Relaxed structures: amorphous Al55Zr34Ba11 oxide

A learned potential made each cell by melting and quenching, and DFT then relaxed it at 0 K.

A cell of the glass, with its volume free (Al22Ba4O63Zr13), relaxed in r2SCAN+rVV10:
102
Lattice="10.986 0 0 0 10.986 0 0 0 10.986" pbc="T T T"
O 2.979 0.806 0.142
O 4.478 9.166 0.131
O 5.765 0.602 0.209
O 10.014 1.726 0.195
O 4.846 5.832 0.5
O 3.826 3.287 0.646
Al 3.344 4.963 0.586
Zr 2.437 9.802 0.603
Ba 6.484 3.214 0.87
O 8.439 9.013 0.985
Al 10.247 9.664 1.114
O 7.383 6.407 1.168
Al 9.027 7.098 1.251
Al 5.207 10.344 1.326
O 0.75 10.614 1.346
Zr 1.251 6.864 1.544
Al 10.827 1.211 1.636
O 10.08 5.595 1.723
O 10.568 8.053 1.697
Zr 3.443 1.748 1.88
O 1.361 2.04 1.997
O 2.593 5.312 2.21
O 3.658 10.647 2.192
O 2.445 8.245 2.252
O 9.583 10.89 2.316
O 5.386 1.675 2.606
O 6.193 9.584 2.555
O 10.095 2.243 3.02
O 7.81 3.837 3.038
Ba 5.455 7.024 3.06
Zr 8.092 9.615 3.109
Zr 9.737 4.313 3.168
O 4.973 4.403 3.183
O 8.557 7.635 3.408
Al 3.27 4.402 3.543
Al 1.117 2.465 3.688
O 2.914 2.679 3.821
O 7.724 0.533 3.94
Al 6.403 4.002 4.046
O 0.622 4.111 4.047
Al 9.604 0.828 4.139
Al 6.052 1.067 4.051
O 0.458 6.855 4.094
Ba 1.893 9.295 4.537
Al 9.773 7.13 4.558
O 0.594 1.105 4.716
O 9.804 10.043 4.703
O 6.607 5.398 5.031
O 9.4 5.386 5.039
O 4.929 0.244 5.125
O 6.382 2.535 5.087
O 2.965 5.065 5.12
O 7.314 9.244 5.538
Zr 1.128 5.57 5.645
O 9.268 1.652 5.727
Al 7.946 5.202 6.061
O 4.469 8.411 6.052
O 9.862 7.733 6.228
Al 7.654 2.035 6.273
O 2.086 7.19 6.296
Zr 5.649 9.953 6.388
Ba 4.005 3.081 6.477
Zr 9.044 9.554 6.539
Zr 0.265 1.688 6.701
O 0.685 3.731 6.725
O 7.777 3.661 7.029
Al 3.672 7.163 7.011
O 7.024 0.649 7.18
O 2.097 1.229 7.268
O 4.804 5.857 7.383
O 7.841 6.281 7.424
O 10.444 10.805 7.768
Al 6.271 6.169 8.217
O 10.175 2.405 8.341
O 0.772 5.783 8.318
O 8.652 8.683 8.333
Zr 9.77 6.839 8.416
Al 0.265 4.03 8.528
O 0.419 8.125 8.532
O 5.211 9.949 8.469
O 4.536 1.896 8.742
O 3.321 7.696 8.737
Al 8.077 3.9 8.782
O 9.594 4.772 8.931
Al 0.387 9.774 8.977
Zr 6.117 0.721 9.256
Zr 2.612 1.512 9.292
O 1.564 3.15 9.354
Al 1.712 7.041 9.383
O 7.648 2.311 9.482
O 6.803 4.982 9.515
O 6.083 7.451 9.483
Al 4.684 8.575 9.486
O 1.855 10.498 9.469
Zr 9.358 1.012 9.554
O 7.802 10.623 9.749
Al 8.558 9.031 10.102
O 9.187 7.277 10.328
O 10.162 9.991 10.295
O 2.049 5.826 10.745
Al 6.354 6.241 10.798
O 1.459 8.162 10.834

A cell of the glass, with its volume free (Al20Ba4O60Zr13), relaxed in r2SCAN+rVV10:
97
Lattice="10.8711 0 0 0 10.8711 0 0 0 10.8711" pbc="T T T"
O 0.544 5.4 0.141
O 7.607 4.885 0.188
O 6.27 2.768 0.291
O 3.75 1.511 0.366
O 8.508 1.45 0.351
Al 5.388 1.409 0.871
Al 8.001 3.138 0.871
O 1.939 7.992 0.97
Al 3.433 8.868 0.97
Zr 9.444 5.745 1.096
O 10.337 7.694 1.146
O 9.635 3.764 1.315
O 4.476 4.914 1.491
O 4.771 7.978 1.84
Ba 1.889 3.731 1.913
O 1.115 1.164 2.089
O 7.343 9.19 2.077
O 6.059 0.761 2.345
O 3.531 10.128 2.27
Ba 9.493 0.067 2.42
O 7.35 3.345 2.596
O 7.892 6.387 2.55
Zr 0.78 7.627 2.769
Al 2.098 0.071 2.965
O 10.614 5.801 2.959
Zr 4.366 6.207 3.013
Zr 5.571 9.699 2.966
O 2.364 6.332 3.067
Al 7.907 8.018 3.299
O 0.951 9.643 3.345
Al 7.446 4.91 3.405
Al 6.695 1.963 3.458
O 9.487 8.5 3.857
O 5.155 2.43 4.109
O 0.543 3.311 4.122
O 5.88 5.205 4.091
O 7.957 1.208 4.311
Al 10.473 4.734 4.342
O 6.471 8.369 4.338
O 2.566 1.076 4.405
O 3.487 4.666 4.537
O 8.701 4.663 4.64
O 5.053 10.586 4.826
O 10.653 0.714 4.902
O 3.975 7.41 4.865
Al 1.075 1.933 5.042
O 1.139 7.734 4.973
Al 4.195 1.26 5.074
Al 4.996 3.914 5.105
Zr 10.762 9.303 5.308
Zr 2.351 6.098 5.456
Al 9.066 1.072 5.615
O 0.271 5.453 5.816
Zr 4.996 8.668 5.982
O 6.473 3.77 6.179
Al 8.167 4.205 6.243
O 8.923 10.35 6.326
O 4.249 2.567 6.373
O 8.985 2.628 6.563
O 1.509 2.351 6.669
O 3.463 9.627 6.799
O 9.927 8.009 6.931
O 0.738 9.975 7.021
Al 10.269 6.312 7.109
O 3.272 5.857 7.152
O 8.738 5.414 7.38
O 5.286 7.799 7.718
Zr 5.827 2.801 7.949
Zr 2.783 2.401 8.117
Zr 9.68 9.782 8.14
Al 9.147 2.294 8.3
Zr 2.206 9.561 8.3
O 4.71 1.173 8.427
O 10.071 0.881 8.484
O 0.406 5.983 8.512
Al 3.955 6.833 8.45
O 7.485 1.744 8.638
O 6.762 4.429 8.789
O 2.413 0.588 9.031
O 4.322 3.677 9.033
O 2.425 7.641 8.989
O 9.605 3.743 9.226
Al 8.334 5.126 9.206
O 1.531 3.265 9.458
Al 0.361 4.521 9.472
O 0.32 9.26 9.533
O 8.187 9.939 9.476
Al 4.12 0.37 9.902
O 4.778 6.373 9.927
Al 7.522 0.601 10.016
O 9.119 6.559 9.977
Zr 0.66 7.382 10.242
O 3.709 9.555 10.253
Ba 6.631 8.181 10.435
Zr 5.397 4.598 10.539
O 5.908 0.13 10.592
Ba 0.502 1.167 10.621

A cell of the glass, with its volume free (Al20Ba4O60Zr13), relaxed in r2SCAN+rVV10:
97
Lattice="10.679 0 0 0 10.679 0 0 0 10.679" pbc="T T T"
O 4.147 7.471 0.059
O 8.786 7.272 0.176
O 9.695 2.213 0.309
Ba 10.11 4.982 0.41
O 3.792 0.848 0.537
O 4.859 3.263 0.486
Al 7.367 10.149 0.471
Zr 3.746 9.369 0.683
O 5.741 9.596 0.836
O 7.137 1.033 1.24
Zr 3.416 5.796 1.253
O 7.815 3.725 1.448
Al 1.149 0.427 1.544
O 5.505 5.653 1.47
O 1.753 9.39 1.456
Al 3.666 2.32 1.626
O 1.491 6.469 1.619
Al 8.539 7.707 1.8
O 7.995 9.365 1.907
Zr 8.835 1.936 2.077
O 10.185 0.23 2.155
O 3.13 4.013 2.184
Al 1.058 8.011 2.303
Zr 6.074 3.862 2.42
O 2.293 1.413 2.568
O 10.035 8.118 2.703
O 7.616 6.689 2.837
O 3.928 7.148 2.814
Zr 6.095 10.513 2.801
O 4.954 1.935 2.877
Al 5.78 6.717 2.937
O 4.016 9.996 2.88
Al 9.286 9.778 3.385
O 10.234 2.622 3.483
O 5.914 8.502 3.574
O 8.056 0.447 3.654
O 9.75 5.181 3.718
O 7.534 2.949 3.94
O 5.717 5.185 3.903
O 1.758 8.106 3.948
Al 3.664 8.526 3.956
Zr 3.494 1.091 4.319
Ba 1.634 5.297 4.279
Al 9.135 3.687 4.52
O 10.625 10.362 4.632
Zr 8.688 6.626 4.739
O 8.428 8.72 4.663
Al 0.054 1.478 4.759
O 5.726 0.224 4.871
Al 1.223 9.304 5.143
O 2.864 9.979 5.142
O 1.716 1.752 5.2
Zr 7.479 1.397 5.486
O 4.283 7.983 5.532
Zr 6.441 8.754 5.562
O 9.349 2.037 5.72
O 4.125 2.444 5.777
O 8.48 4.662 5.888
O 7.057 6.957 5.957
O 10.253 6.725 6.068
O 0.611 3.909 6.193
Ba 5.636 4.885 6.389
Zr 2.294 2.95 6.843
O 1.291 8.74 6.816
O 6.512 2.359 6.914
O 2.938 4.876 6.975
O 7.692 10.296 6.981
Zr 3.422 9.116 7.175
O 3.38 0.604 7.343
O 5.377 9.327 7.253
Al 4.93 1.649 7.353
Zr 9.864 4.791 7.385
Al 0.114 7.616 7.465
O 3.688 7.238 8.167
Al 9.067 10.146 8.156
Al 2.532 5.89 8.35
O 9.437 8.414 8.272
O 10.206 0.655 8.365
O 0.801 6.259 8.367
Al 6.462 9.944 8.448
O 4.122 2.834 8.475
O 1.6 2.4 8.614
O 8.578 5.788 8.59
O 5.562 0.729 8.808
O 9.896 3.428 8.808
O 5.513 5.309 9.119
O 6.572 8.046 9.077
Al 8.242 7.356 9.204
Al 5.099 7.019 9.302
Zr 3.006 1.016 9.378
O 3.164 9.655 9.38
Al 0.035 1.9 9.466
O 7.903 10.243 9.535
Ba 7.357 2.725 9.602
Al 4.4 4.085 9.675
O 2.927 5.068 9.923
O 1.262 1.019 10.574

A cell of the glass, with its volume free (Al22Ba4O63Zr13), relaxed in r2SCAN+rVV10:
102
Lattice="10.8179 0 0 0 10.8179 0 0 0 10.8179" pbc="T T T"
Al 4.06 7.864 0.044
O 8.202 3.371 0.1
O 5.04 9.419 0.067
O 0.303 2.114 0.343
Al 2.092 4.631 0.28
Al 4.398 2.162 0.501
O 0.288 4.897 0.459
O 5.949 1.289 0.802
Zr 1.798 0.62 0.936
O 7.915 7.599 0.962
Al 5.771 10.376 1.329
Ba 6.442 5.396 1.375
Zr 9.808 3.408 1.579
Ba 1.086 7.132 1.694
O 8.749 1.608 1.791
O 3.21 2.108 1.831
O 3.911 7.613 1.793
O 7.451 10.094 1.925
O 2.362 4.744 1.987
O 10.15 8.997 2.139
Al 8.443 8.612 2.221
O 2.168 9.863 2.242
O 8.819 4.979 2.277
O 0.614 0.968 2.638
Al 3.269 3.561 2.838
O 4.91 10.333 2.853
Al 8.073 0.566 3.027
O 4.966 3.925 2.974
Zr 3.618 8.799 3.383
Zr 0.35 9.949 3.501
O 10.607 3.26 3.55
O 8.349 7.666 3.718
Al 8.881 5.933 3.774
O 6.791 1.373 3.857
O 10.676 6.053 3.887
Al 1.001 1.993 3.959
O 1.737 8.298 4.089
O 9.127 10.535 4.142
O 2.189 3.268 4.253
Al 5.293 0.233 4.5
Zr 5.923 3.125 4.54
Al 0.77 4.565 4.493
O 7.61 5.049 4.663
O 4.588 1.788 5.048
O 4.558 7.636 5.029
O 1.934 5.826 5.098
O 3.691 10.096 5.108
O 1.064 0.732 5.215
Al 0.693 7.265 5.238
O 6.463 9.845 5.153
O 10.764 9.032 5.36
O 5.009 4.756 5.63
Zr 8.683 8.839 5.569
Al 5.7 8.569 6.041
O 0.129 4.078 6.087
Zr 3.6 6.137 6.134
O 9.956 6.882 6.152
O 7.172 7.518 6.3
Zr 1.982 9.877 6.26
Ba 9.356 1.911 6.441
O 6.88 3.032 6.366
Zr 6.855 5.398 6.522
O 2.071 7.804 6.782
Ba 2.738 2.482 6.939
Al 10.231 5.361 7.045
O 8.533 10.142 7.068
O 8.57 4.865 7.451
O 5.272 6.486 7.613
O 3.194 4.939 7.689
O 2.954 10.731 7.689
O 5.391 9.092 7.752
Al 6.324 2.629 7.973
O 0.48 9.502 7.964
O 4.916 1.706 8.281
O 0.487 6.027 8.317
O 0.447 1.46 8.402
O 6.319 4.327 8.613
O 7.886 2.29 8.738
Al 6.017 7.714 8.677
Al 7.946 9.978 8.679
Zr 1.324 7.917 8.812
Zr 4.498 10.622 9.037
O 10.135 3.881 9.077
O 7.685 8.251 9.061
Al 8.277 4.09 9.164
Al 0.067 10.741 9.159
Zr 4.358 5.117 9.258
O 6.654 0.057 9.423
Al 0.585 2.775 9.547
O 3.088 8.551 9.525
O 9.186 10.734 9.735
O 2.164 3.512 9.753
Al 10.411 5.56 9.79
O 8.604 5.729 9.897
O 5.356 6.85 10.097
O 10.479 7.451 10.187
Al 8.68 7.427 10.272
O 2.828 6.136 10.41
O 3.477 0.875 10.486
O 1.016 10.168 10.491
Zr 7.855 1.355 10.651
O 4.659 3.806 10.78

A cell of the glass, with its volume free (Al20Ba4O60Zr13), relaxed in r2SCAN+rVV10:
97
Lattice="10.778 0 0 0 10.778 0 0 0 10.778" pbc="T T T"
O 4.257 8.052 0.032
O 6.41 1.671 0.199
O 3.043 5.477 0.455
O 8.646 0.095 0.614
Al 4.719 1.287 0.578
Al 4.715 6.214 0.599
O 6.749 9.004 0.555
Al 0.304 9.113 0.721
O 4.272 10.419 0.905
O 1.834 3.333 1.145
O 5.243 4.537 1.127
Zr 1.089 5.813 1.069
Al 3.51 3.958 1.442
O 1.224 7.803 1.482
Zr 8.247 1.598 1.713
O 4.198 2.359 1.797
O 7.937 3.638 1.818
O 10.653 1.695 1.877
Zr 5.088 8.968 1.928
O 10.594 4.603 2.158
O 8.623 6.603 2.315
O 4.765 6.933 2.297
O 10.597 9.585 2.319
Al 0.696 3.134 2.486
Zr 5.881 3.528 2.798
Al 10.614 0.384 3.02
O 6.68 1.599 2.971
O 3.625 4.536 3.175
O 3.321 9.295 3.16
Zr 8.802 4.974 3.299
Zr 1.432 8.713 3.517
O 8.974 0.554 3.567
O 5.76 10.013 3.574
Ba 8.211 8.644 3.737
Al 3.979 6.294 3.815
O 2.185 6.755 3.886
O 6.862 4.78 4
O 1.164 2.977 4.135
O 1.008 10.767 4.211
Al 5.852 0.885 4.465
O 4.962 2.487 4.548
O 9.216 3.098 4.636
O 10.286 5.421 4.737
O 10.698 8.048 4.772
Al 4.157 9.399 4.767
O 4.754 7.738 4.851
Al 8.805 1.457 5.081
Al 1.047 6.22 5.144
Zr 3.19 3.533 5.156
Al 0.008 3.788 5.395
O 4.295 5.383 5.377
O 2.472 9.242 5.605
O 7.202 1.084 5.7
O 1.634 4.687 5.84
O 4.878 10.693 5.794
Zr 1.186 0.209 6.232
O 2.372 1.798 6.192
O 10.02 1.023 6.275
Al 4.855 6.776 6.345
O 7.336 9.009 6.359
Ba 6.548 3.892 6.509
Al 10.454 7.905 6.539
O 1.229 7.09 6.711
O 6.4 6.441 7.049
O 3.987 3.549 7.114
O 10.364 3.587 7.124
O 9.185 6.979 7.133
Al 2.374 8.433 7.268
O 0.197 9.397 7.274
Zr 6.325 10.424 7.284
Al 7.634 7.605 7.411
O 3.776 7.435 7.508
O 2.74 10.486 7.856
Zr 3.492 1.817 7.969
O 5.58 1.512 8.142
Zr 9.706 2.167 8.22
Ba 2.112 5.329 8.426
O 0.37 0.719 8.699
O 7.875 2.986 8.707
O 7.828 0.22 8.829
O 5.24 9.51 8.844
O 2.052 2.833 9.016
O 7.558 8.306 9.043
Al 0.472 9.736 9.012
O 1.836 8.515 9.065
Al 6.892 1.68 9.307
Zr 3.388 9.726 9.838
Al 5.957 8.128 9.895
O 3.575 1.137 9.988
O 10.222 2.689 10.129
O 9.977 9.058 10.11
O 0.186 5.851 10.249
O 5.987 6.391 10.171
Al 8.192 9.652 10.169
Zr 1.163 1.799 10.445
Ba 8.343 5.297 10.426
O 1.373 10.375 10.776
